Relaxed structures: I41/amd ThCl4(001) on Fdd2 Ba3P4(110)

2 cells of ThCl4(001) on 2 of Ba3P4(110), with [110] along [1-10]; the film is strained by +2.8% and −2.4% in the plane and +0.0% along its normal. The learned potential PET-MAD placed the film on the substrate, for up to three pairs of terminations. DFT then relaxed up to 6 Å on each side of the interface, with the rest of the substrate held and the rest of the film rigid, and the same atoms of each slab alone.

The interface (48 Ba, 80 Cl, 64 P and 20 Th atoms), relaxed in r2SCAN+rVV10:
212
Lattice="0 11.7431 0 -12.3677 0 0 0 0 56" pbc="T T F"
P -12.071 8.518 7.194
P -5.887 8.518 7.194
Ba -10.835 5.775 7.918
Ba -4.651 5.775 7.918
Ba -12.233 11.534 7.906
Ba -6.05 11.534 7.906
P -6.247 2.965 8.819
P -0.063 2.965 8.819
P -7.561 4.76 8.875
P -1.377 4.76 8.875
P -10.735 8.858 8.89
P -4.551 8.858 8.89
Ba -7.697 8.109 9.719
Ba -1.513 8.109 9.719
Ba -9.271 2.466 10.07
Ba -3.087 2.466 10.07
P -6.213 1.508 10.616
P -0.029 1.508 10.616
P -7.668 11.541 10.557
P -1.484 11.541 10.557
P -10.835 7.465 10.741
P -4.651 7.465 10.741
Ba -10.772 10.559 11.696
Ba -4.588 10.559 11.696
Ba -12.326 4.645 11.79
Ba -6.142 4.645 11.79
P -12.238 7.81 12.443
P -6.054 7.81 12.443
P -9.146 3.838 12.91
P -2.962 3.838 12.91
Ba -9.222 7.019 13.549
Ba -3.039 7.019 13.549
Ba -7.677 1.049 13.669
Ba -1.493 1.049 13.669
P -7.768 4.169 14.621
P -1.584 4.169 14.621
P -10.692 0.127 14.668
P -4.508 0.127 14.668
P -9.314 10.128 14.692
P -3.13 10.128 14.692
Ba -10.819 3.485 15.551
Ba -4.635 3.485 15.551
Ba -12.365 9.356 15.551
Ba -6.181 9.356 15.551
P -10.692 6.842 16.433
P -4.508 6.842 16.433
P -9.314 8.584 16.41
P -3.13 8.584 16.41
P -7.768 2.8 16.481
P -1.584 2.8 16.481
Ba -7.677 5.92 17.433
Ba -1.493 5.92 17.433
Ba -9.222 11.694 17.553
Ba -3.039 11.694 17.553
P -9.146 3.132 18.192
P -2.962 3.132 18.192
P -12.238 10.903 18.659
P -6.054 10.903 18.659
Ba -12.314 2.341 19.298
Ba -6.13 2.341 19.298
Ba -10.768 8.114 19.418
Ba -4.585 8.114 19.418
P -6.222 5.45 20.441
P -0.038 5.45 20.441
P -7.6 7.192 20.417
P -1.416 7.192 20.417
P -10.86 11.234 20.37
P -4.676 11.234 20.37
Ba -9.273 4.678 21.3
Ba -3.089 4.678 21.3
Ba -7.727 10.55 21.3
Ba -1.543 10.55 21.3
P -7.6 2.164 22.182
P -1.416 2.164 22.182
P -6.222 3.906 22.159
P -0.038 3.906 22.159
P -10.86 9.865 22.23
P -4.676 9.865 22.23
Ba -10.768 1.242 23.182
Ba -4.585 1.242 23.182
Ba -12.314 7.016 23.302
Ba -6.13 7.016 23.302
P -12.238 10.197 23.941
P -6.054 10.197 23.941
P -2.928 6.197 24.323
P -9.25 6.288 24.255
Ba -3.032 9.346 25.049
Ba -7.786 3.439 25.149
Ba -9.194 9.416 25.09
Ba -1.456 3.421 25.17
P -7.842 6.512 25.969
P -1.608 6.566 26.103
P -3.032 0.713 26.185
P -10.814 2.466 26.236
P -4.466 2.441 26.265
P -9.31 0.835 26.373
Ba -4.735 5.643 26.807
Ba -12.315 11.509 26.949
Ba -6.095 11.633 26.923
Ba -10.833 6.028 27.065
P -7.767 5.172 27.874
P -1.553 5.221 27.911
P -4.43 9.204 27.873
P -3.088 10.954 27.928
P -9.119 11.112 28.129
P -10.452 9.363 28.431
Ba -7.388 8.166 28.692
Ba -2.931 2.247 29.096
Ba -9.493 2.707 29.182
P -3.198 5.473 29.337
Ba -1.769 8.225 29.423
P -9.067 5.692 29.507
Cl -12.076 0.822 29.959
Th -10.142 10.73 30.954
Cl -5.909 6.952 31.204
Cl -7.443 9.858 31.154
Cl -5.085 2.843 31.318
Cl -1.339 3.6 31.41
Cl -11.967 8.944 31.648
Cl -8.741 1.199 31.677
Th -3.839 5.183 31.91
Cl -2.268 7.232 32.38
Cl -2.655 0.616 32.899
Cl -8.87 6.397 32.919
Cl -10.87 3.872 33
Cl -4.681 9.828 32.962
Cl -11.54 0.228 33.436
Th -6.957 8.276 33.547
Th -0.691 2.355 33.784
Cl -9.153 9.815 33.788
Cl -5.231 6.29 34.246
Cl -2.765 4.026 34.295
Cl -5.708 1.207 34.713
Cl -11.966 6.991 34.734
Cl -7.909 3.481 34.758
Cl -1.694 9.422 34.785
Th -9.921 5.282 35.325
Th -3.784 11.111 35.318
Cl -5.875 9.45 35.923
Cl -1.823 1.142 36.048
Cl -8.119 7.181 35.975
Cl -11.872 3.45 36.057
Cl -8.811 0.467 36.629
Cl -4.962 4.17 36.63
Cl -2.627 6.339 36.629
Cl -11.146 10.041 36.63
Th -6.887 2.321 37.201
Th -0.703 8.193 37.201
Cl -4.932 0.502 37.769
Cl -8.831 4.154 37.768
Cl -11.116 6.374 37.769
Cl -2.648 10.026 37.768
Cl -11.918 1.222 38.504
Cl -1.848 3.426 38.501
Cl -5.734 7.094 38.504
Cl -8.032 9.298 38.501
Th -3.792 5.257 39.07
Th -9.976 11.128 39.07
Cl -8.052 1.236 39.642
Cl -5.721 3.406 39.64
Cl -1.868 7.107 39.642
Cl -11.904 9.277 39.64
Cl -2.627 0.467 40.371
Cl -11.146 4.17 40.373
Cl -8.811 6.339 40.371
Cl -4.962 10.041 40.373
Th -0.703 2.321 40.943
Th -6.887 8.193 40.943
Cl -11.116 0.502 41.512
Cl -2.648 4.154 41.511
Cl -4.932 6.374 41.512
Cl -8.831 10.026 41.511
Cl -5.734 1.222 42.247
Cl -8.032 3.426 42.244
Cl -11.918 7.094 42.247
Cl -1.848 9.298 42.244
Th -9.976 5.257 42.813
Th -3.792 11.128 42.813
Cl -1.868 1.236 43.385
Cl -11.904 3.406 43.382
Cl -8.052 7.107 43.385
Cl -5.721 9.277 43.382
Cl -8.832 0.516 44.097
Cl -4.947 4.131 44.094
Cl -2.648 6.388 44.097
Cl -11.131 10.002 44.094
Th -6.885 2.321 44.706
Th -0.701 8.193 44.706
Cl -4.925 0.484 45.289
Cl -8.83 4.17 45.292
Cl -11.109 6.355 45.289
Cl -2.646 10.042 45.292
Cl -11.838 1.208 45.705
Cl -1.939 3.433 45.704
Cl -5.654 7.079 45.705
Cl -8.123 9.305 45.704
Th -3.794 5.256 46.531
Th -9.978 11.128 46.531
Cl -7.973 1.152 47.139
Cl -5.804 3.487 47.14
Cl -1.789 7.023 47.139
Cl -11.988 9.359 47.14
Th -0.704 2.32 47.914
Th -6.888 8.192 47.914
Cl -2.303 0.418 48.534
Cl -11.474 4.234 48.494
Cl -8.487 6.29 48.534
Cl -5.29 10.105 48.494
Cl -11.05 0.64 48.865
Cl -2.715 4.011 48.867
Cl -4.866 6.511 48.865
Cl -8.899 9.882 48.867

The strained slab of I41/amd ThCl4(001) alone (80 Cl and 20 Th atoms), relaxed in r2SCAN+rVV10:
100
Lattice="0 11.7431 0 -12.3677 0 0 0 0 32" pbc="T T F"
Cl -11.982 1.033 7.147
Cl -1.756 3.557 7.148
Cl -5.798 6.905 7.147
Cl -7.94 9.428 7.148
Cl -8.37 1.286 7.5
Cl -5.377 3.312 7.509
Cl -2.186 7.158 7.5
Cl -11.56 9.183 7.509
Th -3.776 5.232 8.079
Th -9.96 11.103 8.079
Cl -2.694 0.527 8.864
Cl -11.042 4.059 8.862
Cl -8.877 6.398 8.864
Cl -4.858 9.931 8.862
Th -0.683 2.293 9.454
Th -6.867 8.165 9.454
Cl -11.174 0.487 10.301
Cl -2.561 4.099 10.297
Cl -4.99 6.359 10.301
Cl -8.745 9.971 10.297
Cl -5.737 1.186 10.722
Cl -8.005 3.392 10.721
Cl -11.921 7.058 10.722
Cl -1.821 9.263 10.721
Th -9.96 5.229 11.291
Th -3.776 11.1 11.291
Cl -1.826 1.154 11.903
Cl -11.908 3.432 11.905
Cl -8.01 7.026 11.903
Cl -5.724 9.303 11.905
Cl -8.795 0.436 12.623
Cl -4.946 4.138 12.624
Cl -2.611 6.307 12.623
Cl -11.13 10.01 12.624
Th -6.871 2.289 13.194
Th -0.688 8.161 13.194
Cl -4.916 0.47 13.763
Cl -8.816 4.123 13.762
Cl -11.1 6.342 13.763
Cl -2.632 9.994 13.762
Cl -11.902 1.191 14.498
Cl -1.833 3.394 14.495
Cl -5.718 7.062 14.498
Cl -8.016 9.266 14.495
Th -3.777 5.225 15.064
Th -9.96 11.096 15.064
Cl -8.036 1.204 15.636
Cl -5.705 3.374 15.633
Cl -1.852 7.076 15.636
Cl -11.888 9.246 15.633
Cl -2.611 0.436 16.365
Cl -11.13 4.138 16.366
Cl -8.795 6.307 16.365
Cl -4.946 10.01 16.366
Th -0.688 2.289 16.937
Th -6.871 8.161 16.937
Cl -11.1 0.47 17.505
Cl -2.632 4.123 17.504
Cl -4.916 6.342 17.505
Cl -8.816 9.994 17.504
Cl -5.718 1.191 18.24
Cl -8.016 3.394 18.237
Cl -11.902 7.062 18.24
Cl -1.833 9.266 18.237
Th -9.96 5.225 18.806
Th -3.777 11.096 18.806
Cl -1.852 1.204 19.378
Cl -11.888 3.374 19.376
Cl -8.036 7.076 19.378
Cl -5.705 9.246 19.376
Cl -8.816 0.484 20.09
Cl -4.931 4.099 20.088
Cl -2.632 6.356 20.09
Cl -11.115 9.97 20.088
Th -6.869 2.29 20.7
Th -0.685 8.161 20.7
Cl -4.909 0.452 21.282
Cl -8.814 4.138 21.285
Cl -11.093 6.323 21.282
Cl -2.63 10.01 21.285
Cl -11.822 1.176 21.699
Cl -1.923 3.401 21.697
Cl -5.638 7.047 21.699
Cl -8.107 9.273 21.697
Th -3.779 5.224 22.524
Th -9.962 11.096 22.524
Cl -7.957 1.12 23.133
Cl -5.788 3.455 23.133
Cl -1.773 6.991 23.133
Cl -11.972 9.327 23.133
Th -0.688 2.288 23.908
Th -6.872 8.16 23.908
Cl -2.287 0.387 24.528
Cl -11.458 4.202 24.488
Cl -8.471 6.258 24.528
Cl -5.274 10.073 24.488
Cl -11.034 0.608 24.858
Cl -2.699 3.979 24.86
Cl -4.85 6.48 24.858
Cl -8.883 9.851 24.86
